Relaxed structures from a DFT study of an adlayer of atomic O on Ru(10-15)

They can include metastable forms and reference structures, such as a clean host or a free molecule. Learned potentials proposed many of the starting structures, and made any amorphous part.

A slab (O18Ru80), relaxed in rev-vdW-DF2 with the first 40 atoms held:
98
Lattice="12.5651 0 0 -1.1695 10.7792 0 0 0 22.5" pbc="T T F"
Ru 6.883 0.747 6
Ru 6.591 3.442 6
Ru 6.299 6.136 6
Ru 6.006 8.831 6
Ru 0.308 0.034 6.134
Ru 0.016 2.728 6.134
Ru -0.276 5.423 6.134
Ru -0.569 8.118 6.134
Ru 4.544 1.856 6.804
Ru 4.252 4.551 6.804
Ru 3.96 7.246 6.804
Ru 3.667 9.941 6.804
Ru 10.535 1.143 6.937
Ru 10.242 3.838 6.937
Ru 9.95 6.533 6.937
Ru 9.657 9.227 6.937
Ru 2.498 0.271 7.607
Ru 2.205 2.966 7.607
Ru 1.913 5.661 7.607
Ru 1.621 8.355 7.607
Ru 8.196 2.252 7.741
Ru 7.903 4.947 7.741
Ru 7.611 7.642 7.741
Ru 7.318 10.337 7.741
Ru 0.159 1.381 8.411
Ru -0.134 4.075 8.411
Ru -0.426 6.77 8.411
Ru -0.718 9.465 8.411
Ru 6.149 0.667 8.544
Ru 5.857 3.362 8.544
Ru 5.564 6.057 8.544
Ru 5.272 8.752 8.544
Ru 10.385 2.49 9.214
Ru 10.092 5.185 9.214
Ru 9.8 7.88 9.214
Ru 9.508 10.574 9.214
Ru 3.81 1.777 9.348
Ru 3.518 4.471 9.348
Ru 3.225 7.166 9.348
Ru 2.933 9.861 9.348
Ru 8.352 0.9 9.998
Ru 8.057 3.606 9.997
Ru 7.768 6.29 9.998
Ru 7.472 8.996 9.997
Ru 1.753 0.188 10.116
Ru 1.46 2.889 10.115
Ru 1.168 5.577 10.116
Ru 0.875 8.279 10.115
Ru 5.95 2.008 10.823
Ru 5.365 7.398 10.823
Ru 11.982 1.3 10.914
Ru 11.692 3.995 10.914
Ru 5.678 4.708 10.869
Ru 11.397 6.689 10.914
Ru 11.107 9.384 10.914
Ru 5.093 10.097 10.87
Ru 3.993 0.443 11.664
Ru 3.704 3.12 11.662
Ru 3.408 5.833 11.664
Ru 3.119 8.51 11.662
Ru 9.72 2.417 11.81
Ru 9.412 5.11 11.796
Ru 9.135 7.807 11.81
Ru 8.827 10.499 11.796
Ru 1.534 1.528 12.378
Ru 1.247 4.227 12.389
Ru 0.95 6.918 12.377
Ru 0.662 9.616 12.389
Ru 7.58 0.802 12.546
Ru 7.281 3.536 12.545
Ru 6.995 6.192 12.546
Ru 6.697 8.926 12.545
O 9.427 0.997 13.212
O 9.128 3.74 13.211
O 8.843 6.387 13.211
O 8.543 9.13 13.211
O 2.802 0.315 13.307
Ru 11.942 2.656 13.286
O 2.513 2.989 13.302
Ru 11.646 5.356 13.281
O 2.218 5.705 13.307
Ru 11.357 8.046 13.286
O 1.927 8.379 13.303
Ru 11.061 10.745 13.281
Ru 5.049 4.638 13.415
Ru 4.465 10.028 13.415
Ru 5.316 1.94 13.487
Ru 4.731 7.33 13.487
O 7.177 2.141 13.988
O 6.593 7.531 13.987
O 11.917 1.293 14.631
O 11.61 3.986 14.625
O 11.334 6.681 14.632
O 11.03 9.376 14.625
O 5.107 0.511 14.736
O 4.806 3.292 14.734
O 4.523 5.901 14.736
O 4.221 8.681 14.734

A slab (O18Ru80), relaxed in rev-vdW-DF2 with the first 40 atoms held:
98
Lattice="12.5651 0 0 -1.1695 10.7792 0 0 0 22.5" pbc="T T F"
Ru 6.883 0.747 6
Ru 6.591 3.442 6
Ru 6.299 6.136 6
Ru 6.006 8.831 6
Ru 0.308 0.034 6.134
Ru 0.016 2.728 6.134
Ru -0.276 5.423 6.134
Ru -0.569 8.118 6.134
Ru 4.544 1.856 6.804
Ru 4.252 4.551 6.804
Ru 3.96 7.246 6.804
Ru 3.667 9.941 6.804
Ru 10.535 1.143 6.937
Ru 10.242 3.838 6.937
Ru 9.95 6.533 6.937
Ru 9.657 9.227 6.937
Ru 2.498 0.271 7.607
Ru 2.205 2.966 7.607
Ru 1.913 5.661 7.607
Ru 1.621 8.355 7.607
Ru 8.196 2.252 7.741
Ru 7.903 4.947 7.741
Ru 7.611 7.642 7.741
Ru 7.318 10.337 7.741
Ru 0.159 1.381 8.411
Ru -0.134 4.075 8.411
Ru -0.426 6.77 8.411
Ru -0.718 9.465 8.411
Ru 6.149 0.667 8.544
Ru 5.857 3.362 8.544
Ru 5.564 6.057 8.544
Ru 5.272 8.752 8.544
Ru 10.385 2.49 9.214
Ru 10.092 5.185 9.214
Ru 9.8 7.88 9.214
Ru 9.508 10.574 9.214
Ru 3.81 1.777 9.348
Ru 3.518 4.471 9.348
Ru 3.225 7.166 9.348
Ru 2.933 9.861 9.348
Ru 8.364 0.92 9.996
Ru 8.061 3.599 9.966
Ru 7.782 6.286 9.996
Ru 7.464 8.989 10.005
Ru 1.756 0.164 10.12
Ru 1.455 2.916 10.113
Ru 1.174 5.546 10.117
Ru 0.88 8.311 10.126
Ru 5.968 2.022 10.829
Ru 5.687 4.696 10.825
Ru 5.077 10.075 10.843
Ru 12.001 1.306 10.946
Ru 11.69 3.995 10.895
Ru 11.406 6.687 10.938
Ru 5.355 7.418 10.851
Ru 11.103 9.385 10.891
Ru 3.973 0.401 11.645
Ru 3.685 3.139 11.648
Ru 3.392 5.828 11.636
Ru 3.124 8.527 11.661
Ru 9.693 2.423 11.795
Ru 9.4 5.1 11.795
Ru 9.131 7.793 11.776
Ru 8.836 10.515 11.779
Ru 0.997 6.919 12.346
Ru 1.601 1.55 12.37
Ru 7.565 0.822 12.528
Ru 1.224 4.22 12.53
Ru 6.979 6.213 12.529
Ru 0.61 9.62 12.504
Ru 7.241 3.511 12.585
Ru 6.755 8.914 12.64
Ru 12.189 0.068 13.233
O 9.409 1.043 13.197
Ru 11.923 2.571 13.233
O 9.14 3.718 13.224
Ru 11.611 5.442 13.233
O 8.826 6.389 13.197
Ru 11.334 7.947 13.225
O 8.686 9.12 13.2
O 2.863 0.322 13.293
O 2.604 2.991 13.331
O 2.286 5.748 13.292
O 1.963 8.371 13.276
Ru 5.388 2.017 13.364
Ru 5.116 4.577 13.368
Ru 4.714 7.304 13.506
Ru 4.428 10.046 13.501
O 6.58 7.468 14.031
O 6.285 10.292 14.033
O -0.439 9.496 14.241
O 0.16 4.111 14.253
O 6.366 3.414 14.443
O 5.147 0.748 14.698
O 11.964 1.306 14.668
O 4.609 5.76 14.704
O 11.376 6.684 14.663
O 4.088 8.628 14.721

A slab (O18Ru80), relaxed in rev-vdW-DF2 with the first 40 atoms held:
98
Lattice="12.5651 0 0 -1.1695 10.7792 0 0 0 22.5" pbc="T T F"
Ru 6.883 0.747 6
Ru 6.591 3.442 6
Ru 6.299 6.136 6
Ru 6.006 8.831 6
Ru 0.308 0.034 6.134
Ru 0.016 2.728 6.134
Ru -0.276 5.423 6.134
Ru -0.569 8.118 6.134
Ru 4.544 1.856 6.804
Ru 4.252 4.551 6.804
Ru 3.96 7.246 6.804
Ru 3.667 9.941 6.804
Ru 10.535 1.143 6.937
Ru 10.242 3.838 6.937
Ru 9.95 6.533 6.937
Ru 9.657 9.227 6.937
Ru 2.498 0.271 7.607
Ru 2.205 2.966 7.607
Ru 1.913 5.661 7.607
Ru 1.621 8.355 7.607
Ru 8.196 2.252 7.741
Ru 7.903 4.947 7.741
Ru 7.611 7.642 7.741
Ru 7.318 10.337 7.741
Ru 0.159 1.381 8.411
Ru -0.134 4.075 8.411
Ru -0.426 6.77 8.411
Ru -0.718 9.465 8.411
Ru 6.149 0.667 8.544
Ru 5.857 3.362 8.544
Ru 5.564 6.057 8.544
Ru 5.272 8.752 8.544
Ru 10.385 2.49 9.214
Ru 10.092 5.185 9.214
Ru 9.8 7.88 9.214
Ru 9.508 10.574 9.214
Ru 3.81 1.777 9.348
Ru 3.518 4.471 9.348
Ru 3.225 7.166 9.348
Ru 2.933 9.861 9.348
Ru 8.353 0.915 9.998
Ru 8.047 3.594 9.991
Ru 7.766 6.301 10
Ru 7.474 8.984 9.996
Ru 1.751 0.181 10.104
Ru 1.469 2.904 10.134
Ru 1.181 5.564 10.133
Ru 0.871 8.286 10.105
Ru 5.66 4.699 10.827
Ru 5.075 10.091 10.821
Ru 11.993 1.303 10.927
Ru 5.971 2.023 10.875
Ru 11.691 3.994 10.898
Ru 11.407 6.687 10.928
Ru 5.381 7.4 10.873
Ru 11.102 9.384 10.906
Ru 4 0.42 11.668
Ru 3.694 3.143 11.663
Ru 3.404 5.81 11.659
Ru 3.117 8.535 11.669
Ru 9.713 2.414 11.784
Ru 9.432 5.121 11.796
Ru 9.112 7.808 11.787
Ru 8.835 10.498 11.799
Ru 1.57 1.479 12.373
Ru 0.972 6.979 12.372
Ru 0.657 9.613 12.39
Ru 7.569 0.839 12.546
Ru 1.199 4.217 12.482
Ru 6.987 6.227 12.546
Ru 6.707 8.885 12.548
Ru 7.322 3.494 12.555
O 9.421 1.045 13.201
Ru 11.928 2.521 13.227
O 9.211 3.705 13.215
Ru 11.612 5.487 13.233
O 8.838 6.441 13.206
O 8.556 9.083 13.211
O 2.823 0.277 13.318
O 2.537 2.97 13.283
O 2.236 5.727 13.277
Ru 11.34 8.06 13.296
O 1.939 8.42 13.322
Ru 11.054 10.73 13.3
Ru 5.349 1.947 13.416
Ru 4.761 7.331 13.417
Ru 5.046 4.633 13.481
Ru 4.447 10.024 13.488
O 6.91 4.83 13.99
O 6.309 10.225 13.992
O 0.13 4.103 14.207
O 5.111 0.599 14.736
O 11.95 1.342 14.668
O 4.829 3.209 14.736
O 4.523 5.981 14.731
O 11.379 6.643 14.671
O 4.244 8.596 14.739
O 11.052 9.378 14.651

A slab (O18Ru80), relaxed in rev-vdW-DF2 with the first 40 atoms held:
98
Lattice="12.5651 0 0 -1.1695 10.7792 0 0 0 22.5" pbc="T T F"
Ru 6.883 0.747 6
Ru 6.591 3.442 6
Ru 6.299 6.136 6
Ru 6.006 8.831 6
Ru 0.308 0.034 6.134
Ru 0.016 2.728 6.134
Ru -0.276 5.423 6.134
Ru -0.569 8.118 6.134
Ru 4.544 1.856 6.804
Ru 4.252 4.551 6.804
Ru 3.96 7.246 6.804
Ru 3.667 9.941 6.804
Ru 10.535 1.143 6.937
Ru 10.242 3.838 6.937
Ru 9.95 6.533 6.937
Ru 9.657 9.227 6.937
Ru 2.498 0.271 7.607
Ru 2.205 2.966 7.607
Ru 1.913 5.661 7.607
Ru 1.621 8.355 7.607
Ru 8.196 2.252 7.741
Ru 7.903 4.947 7.741
Ru 7.611 7.642 7.741
Ru 7.318 10.337 7.741
Ru 0.159 1.381 8.411
Ru -0.134 4.075 8.411
Ru -0.426 6.77 8.411
Ru -0.718 9.465 8.411
Ru 6.149 0.667 8.544
Ru 5.857 3.362 8.544
Ru 5.564 6.057 8.544
Ru 5.272 8.752 8.544
Ru 10.385 2.49 9.214
Ru 10.092 5.185 9.214
Ru 9.8 7.88 9.214
Ru 9.508 10.574 9.214
Ru 3.81 1.777 9.348
Ru 3.518 4.471 9.348
Ru 3.225 7.166 9.348
Ru 2.933 9.861 9.348
Ru 8.362 0.906 9.983
Ru 8.074 3.593 9.994
Ru 7.756 6.295 10.011
Ru 7.484 9.001 9.996
Ru 1.738 0.203 10.098
Ru 1.453 2.869 10.099
Ru 1.176 5.602 10.136
Ru 0.879 8.261 10.129
Ru 5.975 2.005 10.824
Ru 5.651 4.726 10.849
Ru 5.366 7.383 10.847
Ru 5.089 10.099 10.828
Ru 11.983 1.301 10.913
Ru 11.695 3.995 10.926
Ru 11.4 6.69 10.899
Ru 11.118 9.386 10.933
Ru 3.684 3.138 11.641
Ru 3.087 8.491 11.642
Ru 3.98 0.439 11.651
Ru 3.412 5.826 11.661
Ru 9.687 2.399 11.804
Ru 9.434 5.096 11.783
Ru 9.139 7.825 11.785
Ru 8.809 10.512 11.805
Ru 1.552 1.525 12.408
Ru 1.27 4.166 12.358
Ru 0.693 9.679 12.38
Ru 7.273 3.518 12.526
Ru 0.91 6.923 12.475
Ru 6.69 8.906 12.529
Ru 7.508 0.814 12.572
Ru 7.047 6.219 12.639
O 9.368 1.016 13.222
O 9.118 3.691 13.199
Ru 11.645 5.216 13.223
O 8.979 6.426 13.2
Ru 11.324 8.186 13.232
O 8.531 9.13 13.202
O 2.853 0.329 13.348
Ru 11.928 2.646 13.296
O 2.547 2.999 13.308
O 2.234 5.651 13.264
O 1.962 8.419 13.282
Ru 11.052 10.756 13.296
Ru 5.398 1.882 13.366
Ru 4.503 10.1 13.365
Ru 5.005 4.615 13.503
Ru 4.713 7.352 13.501
O 6.872 4.772 14.028
O 6.571 7.595 14.03
O -0.159 6.799 14.204
O 6.639 0.718 14.447
O 11.875 1.29 14.639
O 4.894 3.071 14.701
O 11.634 4.034 14.664
O 4.366 5.932 14.717
O 4.261 8.83 14.699
O 11.067 9.34 14.669

A slab (O20Ru80), relaxed in rev-vdW-DF2 with the first 40 atoms held:
100
Lattice="12.5651 0 0 -1.1695 10.7792 0 0 0 22.5" pbc="T T F"
Ru 6.883 0.747 6
Ru 6.591 3.442 6
Ru 6.299 6.136 6
Ru 6.006 8.831 6
Ru 0.308 0.034 6.134
Ru 0.016 2.728 6.134
Ru -0.276 5.423 6.134
Ru -0.569 8.118 6.134
Ru 4.544 1.856 6.804
Ru 4.252 4.551 6.804
Ru 3.96 7.246 6.804
Ru 3.667 9.941 6.804
Ru 10.535 1.143 6.937
Ru 10.242 3.838 6.937
Ru 9.95 6.533 6.937
Ru 9.657 9.227 6.937
Ru 2.498 0.271 7.607
Ru 2.205 2.966 7.607
Ru 1.913 5.661 7.607
Ru 1.621 8.355 7.607
Ru 8.196 2.252 7.741
Ru 7.903 4.947 7.741
Ru 7.611 7.642 7.741
Ru 7.318 10.337 7.741
Ru 0.159 1.381 8.411
Ru -0.134 4.075 8.411
Ru -0.426 6.77 8.411
Ru -0.718 9.465 8.411
Ru 6.149 0.667 8.544
Ru 5.857 3.362 8.544
Ru 5.564 6.057 8.544
Ru 5.272 8.752 8.544
Ru 10.385 2.49 9.214
Ru 10.092 5.185 9.214
Ru 9.8 7.88 9.214
Ru 9.508 10.574 9.214
Ru 3.81 1.777 9.348
Ru 3.518 4.471 9.348
Ru 3.225 7.166 9.348
Ru 2.933 9.861 9.348
Ru 8.353 0.906 10.002
Ru 8.06 3.601 10.002
Ru 7.768 6.296 10.002
Ru 7.476 8.99 10.002
Ru 1.758 0.191 10.113
Ru 1.465 2.886 10.113
Ru 1.173 5.58 10.113
Ru 0.88 8.276 10.113
Ru 5.953 2.009 10.842
Ru 5.661 4.704 10.842
Ru 5.368 7.399 10.842
Ru 5.076 10.094 10.842
Ru 11.983 1.3 10.909
Ru 11.691 3.994 10.909
Ru 11.399 6.689 10.909
Ru 11.106 9.384 10.909
Ru 4.001 0.434 11.672
Ru 3.708 3.129 11.671
Ru 3.416 5.824 11.671
Ru 3.124 8.519 11.672
Ru 9.731 2.418 11.789
Ru 9.439 5.113 11.789
Ru 9.146 7.808 11.789
Ru 8.854 10.502 11.789
Ru 1.53 1.528 12.371
Ru 1.237 4.223 12.371
Ru 0.945 6.918 12.371
Ru 0.653 9.613 12.371
Ru 7.606 0.826 12.58
Ru 7.314 3.52 12.58
Ru 7.021 6.215 12.58
Ru 6.729 8.91 12.58
O 9.495 1.029 13.199
O 9.203 3.724 13.199
O 8.91 6.419 13.199
O 8.618 9.114 13.199
O 2.788 0.301 13.298
Ru 11.948 2.658 13.288
O 2.496 2.996 13.297
Ru 11.655 5.354 13.288
O 2.204 5.692 13.297
Ru 11.363 8.048 13.289
O 1.911 8.386 13.298
Ru 11.071 10.743 13.289
Ru 5.242 1.932 13.563
Ru 4.951 4.627 13.562
Ru 4.658 7.321 13.562
Ru 4.365 10.016 13.563
O 7.112 2.135 13.991
O 6.819 4.83 13.991
O 6.527 7.525 13.991
O 6.234 10.22 13.991
O 11.993 1.302 14.642
O 11.7 3.995 14.642
O 11.409 6.689 14.642
O 11.116 9.385 14.642
O 4.882 0.53 14.796
O 4.59 3.225 14.795
O 4.298 5.919 14.795
O 4.006 8.614 14.796

A slab (O20Ru80), relaxed in rev-vdW-DF2 with the first 40 atoms held:
100
Lattice="12.5651 0 0 -1.1695 10.7792 0 0 0 22.5" pbc="T T F"
Ru 6.883 0.747 6
Ru 6.591 3.442 6
Ru 6.299 6.136 6
Ru 6.006 8.831 6
Ru 0.308 0.034 6.134
Ru 0.016 2.728 6.134
Ru -0.276 5.423 6.134
Ru -0.569 8.118 6.134
Ru 4.544 1.856 6.804
Ru 4.252 4.551 6.804
Ru 3.96 7.246 6.804
Ru 3.667 9.941 6.804
Ru 10.535 1.143 6.937
Ru 10.242 3.838 6.937
Ru 9.95 6.533 6.937
Ru 9.657 9.227 6.937
Ru 2.498 0.271 7.607
Ru 2.205 2.966 7.607
Ru 1.913 5.661 7.607
Ru 1.621 8.355 7.607
Ru 8.196 2.252 7.741
Ru 7.903 4.947 7.741
Ru 7.611 7.642 7.741
Ru 7.318 10.337 7.741
Ru 0.159 1.381 8.411
Ru -0.134 4.075 8.411
Ru -0.426 6.77 8.411
Ru -0.718 9.465 8.411
Ru 6.149 0.667 8.544
Ru 5.857 3.362 8.544
Ru 5.564 6.057 8.544
Ru 5.272 8.752 8.544
Ru 10.385 2.49 9.214
Ru 10.092 5.185 9.214
Ru 9.8 7.88 9.214
Ru 9.508 10.574 9.214
Ru 3.81 1.777 9.348
Ru 3.518 4.471 9.348
Ru 3.225 7.166 9.348
Ru 2.933 9.861 9.348
Ru 8.348 0.913 10
Ru 8.043 3.595 10.003
Ru 7.774 6.294 10.006
Ru 7.461 8.986 9.991
Ru 1.792 0.175 10.125
Ru 1.482 2.908 10.119
Ru 1.178 5.56 10.122
Ru 0.883 8.279 10.093
Ru 5.982 2.028 10.809
Ru 5.105 10.086 10.801
Ru 11.989 1.292 10.945
Ru 11.703 3.992 10.896
Ru 5.66 4.694 10.86
Ru 11.418 6.697 10.948
Ru 5.354 7.397 10.858
Ru 11.091 9.392 10.91
Ru 3.668 3.131 11.646
Ru 3.087 8.52 11.645
Ru 3.963 0.425 11.708
Ru 3.414 5.816 11.673
Ru 9.743 2.414 11.788
Ru 9.441 5.114 11.777
Ru 9.141 7.81 11.785
Ru 8.823 10.492 11.776
Ru 0.976 6.952 12.345
Ru 1.555 1.421 12.382
Ru 0.621 9.678 12.407
Ru 1.215 4.24 12.465
Ru 7.602 0.826 12.589
Ru 7.362 3.513 12.61
Ru 7.014 6.212 12.583
Ru 6.73 8.912 12.583
O 9.495 1.016 13.187
Ru 11.929 2.566 13.236
O 2.51 2.936 13.246
O 9.288 3.738 13.214
Ru 11.626 5.478 13.238
O 8.904 6.418 13.192
O 8.604 9.111 13.186
O 2.248 5.752 13.299
Ru 11.333 7.999 13.302
O 1.899 8.435 13.268
Ru 11.078 10.765 13.307
Ru 5.307 1.898 13.399
Ru 4.414 10.062 13.401
Ru 4.978 4.603 13.552
Ru 4.657 7.336 13.555
O 4.014 0.44 13.747
O 1.555 0.155 13.973
O 7.147 2.134 14.035
O 6.843 4.829 13.999
O 6.525 7.524 13.993
O 6.261 10.22 14.02
O 0.167 4.106 14.207
O 11.756 1.402 14.65
O 10.783 9.299 14.551
O 4.63 3.133 14.698
O 11.409 6.629 14.694
O 4.014 8.71 14.696
O 4.308 5.908 14.761

A slab (O20Ru80), relaxed in rev-vdW-DF2 with the first 40 atoms held:
100
Lattice="12.5651 0 0 -1.1695 10.7792 0 0 0 22.5" pbc="T T F"
Ru 6.883 0.747 6
Ru 6.591 3.442 6
Ru 6.299 6.136 6
Ru 6.006 8.831 6
Ru 0.308 0.034 6.134
Ru 0.016 2.728 6.134
Ru -0.276 5.423 6.134
Ru -0.569 8.118 6.134
Ru 4.544 1.856 6.804
Ru 4.252 4.551 6.804
Ru 3.96 7.246 6.804
Ru 3.667 9.941 6.804
Ru 10.535 1.143 6.937
Ru 10.242 3.838 6.937
Ru 9.95 6.533 6.937
Ru 9.657 9.227 6.937
Ru 2.498 0.271 7.607
Ru 2.205 2.966 7.607
Ru 1.913 5.661 7.607
Ru 1.621 8.355 7.607
Ru 8.196 2.252 7.741
Ru 7.903 4.947 7.741
Ru 7.611 7.642 7.741
Ru 7.318 10.337 7.741
Ru 0.159 1.381 8.411
Ru -0.134 4.075 8.411
Ru -0.426 6.77 8.411
Ru -0.718 9.465 8.411
Ru 6.149 0.667 8.544
Ru 5.857 3.362 8.544
Ru 5.564 6.057 8.544
Ru 5.272 8.752 8.544
Ru 10.385 2.49 9.214
Ru 10.092 5.185 9.214
Ru 9.8 7.88 9.214
Ru 9.508 10.574 9.214
Ru 3.81 1.777 9.348
Ru 3.518 4.471 9.348
Ru 3.225 7.166 9.348
Ru 2.933 9.861 9.348
Ru 8.357 0.908 10.003
Ru 8.048 3.599 9.999
Ru 7.769 6.295 10.005
Ru 7.475 8.989 10
Ru 1.757 0.175 10.1
Ru 1.475 2.91 10.132
Ru 1.188 5.558 10.132
Ru 0.876 8.291 10.099
Ru 5.952 2.024 10.848
Ru 5.667 4.695 10.846
Ru 5.362 7.4 10.847
Ru 5.079 10.088 10.84
Ru 11.989 1.303 10.921
Ru 11.695 3.995 10.894
Ru 11.404 6.687 10.921
Ru 11.103 9.384 10.902
Ru 4.006 0.429 11.68
Ru 3.699 3.132 11.669
Ru 3.407 5.818 11.667
Ru 3.125 8.525 11.679
Ru 9.738 2.416 11.777
Ru 9.444 5.117 11.777
Ru 9.139 7.811 11.781
Ru 8.847 10.497 11.781
Ru 1.559 1.473 12.353
Ru 0.961 6.98 12.352
Ru 0.654 9.613 12.379
Ru 1.193 4.219 12.482
Ru 7.601 0.828 12.577
Ru 7.349 3.524 12.596
Ru 7.018 6.212 12.581
Ru 6.738 8.91 12.582
O 9.496 1.027 13.19
Ru 11.938 2.522 13.231
O 9.28 3.732 13.207
Ru 11.616 5.486 13.232
O 8.913 6.421 13.192
O 8.628 9.115 13.201
O 2.806 0.282 13.312
O 2.522 2.951 13.272
O 2.219 5.742 13.269
Ru 11.352 8.062 13.302
O 1.923 8.41 13.313
Ru 11.062 10.728 13.302
Ru 5.259 1.939 13.557
Ru 4.972 4.628 13.555
Ru 4.663 7.318 13.558
Ru 4.374 10.018 13.565
O 7.13 2.136 13.999
O 6.842 4.832 14.002
O 6.532 7.525 13.993
O 6.243 10.222 13.99
O 0.139 4.104 14.214
O 12.02 1.345 14.674
O 11.45 6.653 14.675
O 11.12 9.385 14.663
O 4.895 0.536 14.793
O 4.602 3.228 14.788
O 4.298 5.914 14.785
O 4.022 8.615 14.798

A slab (O20Ru80), relaxed in rev-vdW-DF2 with the first 40 atoms held:
100
Lattice="12.5651 0 0 -1.1695 10.7792 0 0 0 22.5" pbc="T T F"
Ru 6.883 0.747 6
Ru 6.591 3.442 6
Ru 6.299 6.136 6
Ru 6.006 8.831 6
Ru 0.308 0.034 6.134
Ru 0.016 2.728 6.134
Ru -0.276 5.423 6.134
Ru -0.569 8.118 6.134
Ru 4.544 1.856 6.804
Ru 4.252 4.551 6.804
Ru 3.96 7.246 6.804
Ru 3.667 9.941 6.804
Ru 10.535 1.143 6.937
Ru 10.242 3.838 6.937
Ru 9.95 6.533 6.937
Ru 9.657 9.227 6.937
Ru 2.498 0.271 7.607
Ru 2.205 2.966 7.607
Ru 1.913 5.661 7.607
Ru 1.621 8.355 7.607
Ru 8.196 2.252 7.741
Ru 7.903 4.947 7.741
Ru 7.611 7.642 7.741
Ru 7.318 10.337 7.741
Ru 0.159 1.381 8.411
Ru -0.134 4.075 8.411
Ru -0.426 6.77 8.411
Ru -0.718 9.465 8.411
Ru 6.149 0.667 8.544
Ru 5.857 3.362 8.544
Ru 5.564 6.057 8.544
Ru 5.272 8.752 8.544
Ru 10.385 2.49 9.214
Ru 10.092 5.185 9.214
Ru 9.8 7.88 9.214
Ru 9.508 10.574 9.214
Ru 3.81 1.777 9.348
Ru 3.518 4.471 9.348
Ru 3.225 7.166 9.348
Ru 2.933 9.861 9.348
Ru 8.359 0.908 10.006
Ru 8.049 3.598 9.994
Ru 7.774 6.298 10.006
Ru 7.465 8.987 9.994
Ru 1.773 0.156 10.12
Ru 1.472 2.924 10.119
Ru 1.188 5.545 10.119
Ru 0.888 8.313 10.119
Ru 5.671 4.692 10.841
Ru 5.086 10.082 10.841
Ru 11.993 1.301 10.935
Ru 5.949 2.023 10.85
Ru 11.692 3.994 10.885
Ru 11.408 6.691 10.935
Ru 5.364 7.412 10.85
Ru 11.107 9.384 10.885
Ru 4.003 0.425 11.667
Ru 3.706 3.139 11.669
Ru 3.418 5.815 11.667
Ru 3.121 8.528 11.669
Ru 9.728 2.419 11.772
Ru 9.435 5.112 11.772
Ru 9.143 7.808 11.772
Ru 8.85 10.501 11.772
Ru 1.577 1.534 12.339
Ru 0.992 6.923 12.339
Ru 1.194 4.218 12.504
Ru 0.61 9.608 12.504
Ru 7.597 0.826 12.577
Ru 7.351 3.524 12.593
Ru 7.012 6.215 12.577
Ru 6.766 8.914 12.593
Ru 12.195 0.055 13.235
O 9.491 1.03 13.186
Ru 11.924 2.561 13.234
O 9.281 3.732 13.207
Ru 11.61 5.444 13.235
O 8.906 6.419 13.186
Ru 11.339 7.951 13.234
O 8.696 9.122 13.207
O 2.835 0.334 13.281
O 2.548 2.975 13.284
O 2.25 5.723 13.28
O 1.964 8.365 13.284
Ru 5.262 1.935 13.556
Ru 4.978 4.63 13.557
Ru 4.677 7.325 13.556
Ru 4.394 10.02 13.557
O 7.131 2.138 13.998
O 6.847 4.833 13.999
O 6.547 7.527 13.998
O 6.263 10.223 14
O 0.16 4.107 14.247
O -0.424 9.496 14.247
O 12.025 1.303 14.668
O 11.44 6.694 14.668
O 4.901 0.53 14.787
O 4.622 3.231 14.794
O 4.315 5.92 14.787
O 4.038 8.62 14.795

A slab (O24Ru80), relaxed in rev-vdW-DF2 with the first 40 atoms held:
104
Lattice="12.5651 0 0 -1.1695 10.7792 0 0 0 22.5" pbc="T T F"
Ru 6.883 0.747 6
Ru 6.591 3.442 6
Ru 6.299 6.136 6
Ru 6.006 8.831 6
Ru 0.308 0.034 6.134
Ru 0.016 2.728 6.134
Ru -0.276 5.423 6.134
Ru -0.569 8.118 6.134
Ru 4.544 1.856 6.804
Ru 4.252 4.551 6.804
Ru 3.96 7.246 6.804
Ru 3.667 9.941 6.804
Ru 10.535 1.143 6.937
Ru 10.242 3.838 6.937
Ru 9.95 6.533 6.937
Ru 9.657 9.227 6.937
Ru 2.498 0.271 7.607
Ru 2.205 2.966 7.607
Ru 1.913 5.661 7.607
Ru 1.621 8.355 7.607
Ru 8.196 2.252 7.741
Ru 7.903 4.947 7.741
Ru 7.611 7.642 7.741
Ru 7.318 10.337 7.741
Ru 0.159 1.381 8.411
Ru -0.134 4.075 8.411
Ru -0.426 6.77 8.411
Ru -0.718 9.465 8.411
Ru 6.149 0.667 8.544
Ru 5.857 3.362 8.544
Ru 5.564 6.057 8.544
Ru 5.272 8.752 8.544
Ru 10.385 2.49 9.214
Ru 10.092 5.185 9.214
Ru 9.8 7.88 9.214
Ru 9.508 10.574 9.214
Ru 3.81 1.777 9.348
Ru 3.518 4.471 9.348
Ru 3.225 7.166 9.348
Ru 2.933 9.861 9.348
Ru 8.357 0.911 9.986
Ru 8.062 3.595 9.985
Ru 7.772 6.301 9.986
Ru 7.477 8.984 9.985
Ru 1.74 0.183 10.123
Ru 1.446 2.888 10.123
Ru 1.155 5.573 10.122
Ru 0.861 8.277 10.123
Ru 5.971 2.011 10.797
Ru 5.708 4.708 10.776
Ru 5.386 7.401 10.796
Ru 5.123 10.098 10.776
Ru 11.992 1.301 10.973
Ru 11.702 3.996 10.96
Ru 11.407 6.691 10.973
Ru 11.117 9.385 10.96
Ru 4.086 0.371 11.572
Ru 3.78 3.209 11.572
Ru 3.502 5.761 11.572
Ru 3.195 8.599 11.572
Ru 9.664 2.41 11.779
Ru 9.369 5.106 11.779
Ru 9.079 7.799 11.779
Ru 8.784 10.495 11.778
Ru 7.544 0.816 12.616
Ru 1.443 1.518 12.574
Ru 7.25 3.516 12.616
Ru 1.126 4.208 12.599
Ru 6.959 6.206 12.616
Ru 0.858 6.906 12.574
Ru 6.665 8.906 12.615
Ru 0.541 9.597 12.6
O 3.428 1.735 12.908
O 2.843 7.125 12.908
O 3.105 4.426 13.042
O 2.52 9.816 13.041
O 9.421 1.02 13.169
O 9.128 3.716 13.165
O 8.836 6.41 13.169
O 8.543 9.106 13.165
Ru 11.847 2.6 13.326
Ru 11.545 5.385 13.325
Ru 11.262 7.988 13.326
Ru 10.96 10.776 13.325
Ru 5.273 1.935 13.662
Ru 4.984 4.63 13.691
Ru 4.688 7.324 13.662
Ru 4.399 10.019 13.69
O 1.437 0.162 14.041
O 1.147 2.838 14.042
O 0.853 5.552 14.041
O 6.591 7.532 14.05
O 0.562 8.227 14.042
O 7.176 2.142 14.05
O 6.89 4.838 14.057
O 6.305 10.227 14.057
O 11.113 3.929 14.493
O 10.527 9.319 14.491
O 11.396 1.234 14.588
O 10.807 6.622 14.587
O 5.074 0.559 14.97
O 4.784 3.236 14.97
O 4.49 5.949 14.97
O 4.2 8.625 14.97
